Relaxed surfaces of Ge2Te3 (C2)

Miller indices refer to the conventional cell with roughly a = 7.8 Å, b = 12.3 Å, c = 7.8 Å, beta = 75.3°. A slab's termination, or an adsorbate's site, needn't be the most stable one. Unless it was free, the lattice is the bulk crystal's, which may come from another functional.

A (001) slab (8 Ge and 12 Te atoms), relaxed in r2SCAN:
20
Lattice="7.2782 0 0 -3.0298 6.6176 0 0 0 26.0246" pbc="T T F"
Te 0.189 0.534 7.109
Te 4.043 2.566 7.299
Te 0.79 4.977 7.561
Ge 2.581 0.579 8.077
Ge 5.976 1.791 8.851
Ge -0.06 3.727 9.682
Ge 2.678 0.722 10.49
Te 5.208 0.615 11.051
Te -1.575 5.173 11.23
Te 1.71 2.923 11.436
Te 3.356 5.486 14.588
Te 2.971 0.918 14.795
Te -0.368 3.267 14.973
Ge -1.519 5.522 15.535
Ge 4.917 0.143 16.343
Ge 6.161 2.078 17.174
Ge -1.429 5.67 17.948
Te 1.105 5.467 18.464
Te 4.651 3.513 18.726
Te 0.646 1.245 18.916
